Relaxed surfaces of AlCo2B2 (Cmmm)

Miller indices refer to the conventional cell with roughly a = 2.9 Å, b = 11.2 Å, c = 2.7 Å. A slab's termination, or an adsorbate's site, needn't be the most stable one. Unless it was free, the lattice is the bulk crystal's, which may come from another functional.

A (041) slab (8 Al, 16 B and 16 Co atoms), relaxed in RPBE with the first 20 atoms held:
40
Lattice="5.9715 0 0 1.4954 7.859 0 0 0 20.5718" pbc="T T F"
B 2.984 0.136 8.972
B 5.97 0.136 8.972
Co 1.494 5.852 9.141
Co 4.479 5.852 9.141
Al 2.986 3.714 9.305
Al 5.972 3.714 9.305
Co 1.492 1.575 9.469
Co 4.478 1.575 9.469
B 2.987 7.291 9.638
B 5.973 7.291 9.638
B 2.984 1.993 10.934
B 5.97 1.993 10.934
Co 1.494 7.709 11.102
Co 4.479 7.709 11.102
Al 2.986 5.57 11.267
Al 5.972 5.57 11.267
Co 1.492 3.432 11.431
Co 4.478 3.432 11.431
B 1.492 1.289 11.6
B 4.477 1.289 11.6
B 1.494 6.045 7.06
B 4.479 6.045 7.06
Al 2.985 1.771 7.216
Al 5.971 1.771 7.216
Co 1.493 3.937 7.337
Co 4.479 3.937 7.337
B 2.986 5.302 7.297
B 5.972 5.302 7.297
Co 2.987 7.449 7.579
Co 5.972 7.449 7.579
Co 2.985 1.835 12.993
Co 5.971 1.835 12.993
Co 1.492 5.347 13.234
Co 4.478 5.347 13.234
B 2.985 3.982 13.275
B 5.971 3.982 13.275
Al 2.986 7.513 13.356
Al 5.972 7.513 13.356
B 1.492 3.239 13.512
B 4.478 3.239 13.512

A (041) slab (8 Al, 16 B and 16 Co atoms), relaxed in RPBE with the first 20 atoms held:
40
Lattice="5.9715 0 0 1.4954 7.859 0 0 0 20.5718" pbc="T T F"
B 1.494 6.045 5.81
B 4.479 6.045 5.81
Al 2.985 1.771 5.966
Al 5.971 1.771 5.966
B 2.986 5.302 6.047
B 5.972 5.302 6.047
Co 1.493 3.937 6.087
Co 4.479 3.937 6.087
Co 2.987 7.449 6.329
Co 5.972 7.449 6.329
B 2.984 0.136 7.722
B 5.97 0.136 7.722
Co 1.494 5.852 7.891
Co 4.479 5.852 7.891
Al 2.986 3.714 8.055
Al 5.972 3.714 8.055
Co 1.492 1.575 8.219
Co 4.478 1.575 8.219
B 2.987 7.291 8.388
B 5.973 7.291 8.388
B 2.985 2.111 9.673
B 5.971 2.111 9.673
Co 2.985 0.003 9.812
Co 5.97 0.003 9.812
Al 2.986 5.656 10.026
Al 5.972 5.656 10.026
Co 1.493 3.491 10.055
Co 4.478 3.491 10.055
B 1.492 1.416 10.395
B 4.478 1.416 10.395
Co 2.985 1.956 11.753
Co 5.971 1.956 11.753
Co 1.493 5.436 11.956
Co 4.479 5.436 11.956
B 2.986 4.089 12.051
B 5.971 4.089 12.051
Al 2.987 7.609 12.078
Al 5.973 7.609 12.078
B 1.493 3.344 12.214
B 4.479 3.344 12.214

A (041) slab with H added as an adsorbate (8 Al, 16 B, 16 Co and 1 H atoms), relaxed in RPBE with the first 20 atoms held:
41
Lattice="5.9715 0 0 1.4954 7.859 0 0 0 20.5718" pbc="T T F"
B 1.494 6.045 5.81
B 4.479 6.045 5.81
Al 2.985 1.771 5.966
Al 5.971 1.771 5.966
B 2.986 5.302 6.047
B 5.972 5.302 6.047
Co 1.493 3.937 6.087
Co 4.479 3.937 6.087
Co 2.987 7.449 6.329
Co 5.972 7.449 6.329
B 2.984 0.136 7.722
B 5.97 0.136 7.722
Co 1.494 5.852 7.891
Co 4.479 5.852 7.891
Al 2.986 3.714 8.055
Al 5.972 3.714 8.055
Co 1.492 1.575 8.219
Co 4.478 1.575 8.219
B 2.987 7.291 8.388
B 5.973 7.291 8.388
B 3 2.091 9.675
B 5.955 2.091 9.675
Co 4.533 7.82 9.812
Co 7.411 7.825 9.811
Co 1.489 3.488 10.04
Al 2.997 5.649 10.004
Al 5.96 5.633 10.006
Co 4.478 3.446 10.214
B 1.492 1.345 10.318
B 4.478 1.405 10.478
Co 2.828 1.909 11.704
Co 6.129 1.902 11.706
B 3.006 4.087 11.905
B 5.952 4.09 11.896
Co 1.499 5.434 11.913
Co 4.474 5.482 11.921
Al 2.986 7.592 12.085
Al 5.973 7.605 12.076
B 1.491 3.384 12.208
B 4.481 3.429 12.526
H 4.485 2.994 13.653

A (041) slab with H added as an adsorbate (8 Al, 16 B, 16 Co and 1 H atoms), relaxed in RPBE with the first 20 atoms held:
41
Lattice="5.9715 0 0 1.4954 7.859 0 0 0 20.5718" pbc="T T F"
B 1.494 6.045 5.81
B 4.479 6.045 5.81
Al 2.985 1.771 5.966
Al 5.971 1.771 5.966
B 2.986 5.302 6.047
B 5.972 5.302 6.047
Co 1.493 3.937 6.087
Co 4.479 3.937 6.087
Co 2.987 7.449 6.329
Co 5.972 7.449 6.329
B 2.984 0.136 7.722
B 5.97 0.136 7.722
Co 1.494 5.852 7.891
Co 4.479 5.852 7.891
Al 2.986 3.714 8.055
Al 5.972 3.714 8.055
Co 1.492 1.575 8.219
Co 4.478 1.575 8.219
B 2.987 7.291 8.388
B 5.973 7.291 8.388
B 2.974 2.077 9.674
B 5.978 2.124 9.685
Co 0.051 0.009 9.801
Co 4.423 7.845 9.817
Al 2.989 5.664 9.996
Al 6.006 5.653 10.015
Co 4.434 3.497 10.053
Co 1.543 3.464 10.166
B 4.475 1.374 10.353
B 1.488 1.428 10.464
Co 5.833 1.957 11.727
B 3.018 4.175 11.744
Co 3.111 1.993 11.783
Co 4.577 5.469 11.934
Co 1.499 5.451 11.971
Al 2.982 7.564 12.036
Al 6.004 7.615 12.09
B 4.502 3.44 12.201
B 1.575 3.325 12.347
B 6.046 4.071 12.263
H 2.065 2.403 13.144

A (041) slab with H added as an adsorbate (8 Al, 16 B, 16 Co and 1 H atoms), relaxed in RPBE with the first 20 atoms held:
41
Lattice="5.9715 0 0 1.4954 7.859 0 0 0 20.5718" pbc="T T F"
B 1.494 6.045 5.81
B 4.479 6.045 5.81
Al 2.985 1.771 5.966
Al 5.971 1.771 5.966
B 2.986 5.302 6.047
B 5.972 5.302 6.047
Co 1.493 3.937 6.087
Co 4.479 3.937 6.087
Co 2.987 7.449 6.329
Co 5.972 7.449 6.329
B 2.984 0.136 7.722
B 5.97 0.136 7.722
Co 1.494 5.852 7.891
Co 4.479 5.852 7.891
Al 2.986 3.714 8.055
Al 5.972 3.714 8.055
Co 1.492 1.575 8.219
Co 4.478 1.575 8.219
B 2.987 7.291 8.388
B 5.973 7.291 8.388
B 2.98 2.103 9.677
B 5.973 2.095 9.671
Co 1.538 7.847 9.797
Co 4.427 7.844 9.841
Co 1.481 3.479 10.045
Al 2.984 5.636 10.018
Al 5.975 5.653 10.016
Co 4.488 3.503 10.085
B 4.475 1.374 10.341
B 1.493 1.44 10.451
Co 3.076 1.907 11.756
Co 5.88 1.896 11.754
Co 1.509 5.376 11.934
B 5.988 4.034 11.982
Co 4.479 5.43 12
Al 2.948 7.583 12.048
B 2.976 4.027 12.122
Al 5.985 7.572 12.065
B 1.492 3.248 12.194
B 4.487 3.332 12.26
H 4.561 6.461 13.175

A (041) slab (8 Al, 16 B and 16 Co atoms), relaxed in RPBE with the first 20 atoms held:
40
Lattice="5.9715 0 0 1.4954 7.859 0 0 0 20.5718" pbc="T T F"
B 1.494 6.045 5.81
B 4.479 6.045 5.81
Al 2.985 1.771 5.966
Al 5.971 1.771 5.966
B 2.986 5.302 6.047
B 5.972 5.302 6.047
Co 1.493 3.937 6.087
Co 4.479 3.937 6.087
Co 2.987 7.449 6.329
Co 5.972 7.449 6.329
B 2.984 0.136 7.722
B 5.97 0.136 7.722
Co 1.494 5.852 7.891
Co 4.479 5.852 7.891
Al 2.986 3.714 8.055
Al 5.972 3.714 8.055
Co 1.492 1.575 8.219
Co 4.478 1.575 8.219
B 2.987 7.291 8.388
B 5.973 7.291 8.388
B 2.989 2.109 9.673
B 5.966 2.107 9.672
Co 3.044 0.005 9.813
Co 5.91 -0.001 9.817
Co 4.479 3.499 10.042
Al 5.974 5.649 10.029
Al 2.984 5.663 10.025
Co 1.491 3.486 10.057
B 1.493 1.371 10.347
B 4.477 1.453 10.457
Co 6.054 1.946 11.749
Co 2.902 1.948 11.75
B 5.956 4.079 12.038
Co 1.496 5.426 11.963
Co 4.475 5.425 11.952
B 3 4.076 12.059
Al 2.988 7.601 12.079
Al 5.97 7.602 12.076
B 4.479 3.294 12.189
B 1.491 3.364 12.239

A (041) slab with N added as an adsorbate (8 Al, 16 B, 16 Co and 1 N atoms), relaxed in RPBE with the first 20 atoms held:
41
Lattice="5.9715 0 0 1.4954 7.859 0 0 0 20.5718" pbc="T T F"
B 1.494 6.045 5.81
B 4.479 6.045 5.81
Al 2.985 1.771 5.966
Al 5.971 1.771 5.966
B 2.986 5.302 6.047
B 5.972 5.302 6.047
Co 1.493 3.937 6.087
Co 4.479 3.937 6.087
Co 2.987 7.449 6.329
Co 5.972 7.449 6.329
B 2.984 0.136 7.722
B 5.97 0.136 7.722
Co 1.494 5.852 7.891
Co 4.479 5.852 7.891
Al 2.986 3.714 8.055
Al 5.972 3.714 8.055
Co 1.492 1.575 8.219
Co 4.478 1.575 8.219
B 2.987 7.291 8.388
B 5.973 7.291 8.388
B 2.991 2.094 9.643
B 5.961 2.097 9.643
Co 1.579 7.847 9.812
Co 4.381 7.817 9.856
Al 5.98 5.641 10.039
Co 1.482 3.462 10.129
Co 4.485 3.471 10.102
Al 2.962 5.64 10.07
B 4.474 1.311 10.304
B 1.49 1.428 10.341
Co 3.121 1.975 11.69
Co 5.829 1.956 11.698
B 5.987 4.066 11.913
B 2.952 4.08 11.971
Co 4.472 5.471 11.982
Al 5.992 7.564 12.037
Co 1.471 5.336 12.067
B 4.471 3.42 12.231
Al 2.989 7.748 12.251
B 1.489 3.131 12.496
N 1.493 1.758 12.951

A (041) slab with N added as an adsorbate (8 Al, 16 B, 16 Co and 1 N atoms), relaxed in RPBE with the first 20 atoms held:
41
Lattice="5.9715 0 0 1.4954 7.859 0 0 0 20.5718" pbc="T T F"
B 1.494 6.045 5.81
B 4.479 6.045 5.81
Al 2.985 1.771 5.966
Al 5.971 1.771 5.966
B 2.986 5.302 6.047
B 5.972 5.302 6.047
Co 1.493 3.937 6.087
Co 4.479 3.937 6.087
Co 2.987 7.449 6.329
Co 5.972 7.449 6.329
B 2.984 0.136 7.722
B 5.97 0.136 7.722
Co 1.494 5.852 7.891
Co 4.479 5.852 7.891
Al 2.986 3.714 8.055
Al 5.972 3.714 8.055
Co 1.492 1.575 8.219
Co 4.478 1.575 8.219
B 2.987 7.291 8.388
B 5.973 7.291 8.388
B 5.97 2.025 9.644
B 2.984 2.13 9.706
Co 1.505 7.754 9.816
Co 4.469 7.824 9.817
Al 2.995 5.602 9.983
Al 5.965 5.668 9.988
Co 1.386 3.428 10.161
Co 4.585 3.431 10.164
B 4.459 1.342 10.381
B 1.507 1.355 10.399
Co 5.959 1.65 11.689
Co 2.985 1.956 11.738
B 5.976 4.215 11.661
Co 1.619 5.43 11.918
Co 4.368 5.455 11.928
Al 5.956 7.532 12.077
Al 3.004 7.566 12.087
B 2.99 3.955 12.438
B 1.376 3.402 12.482
B 4.603 3.412 12.485
N 5.974 3.143 13.004
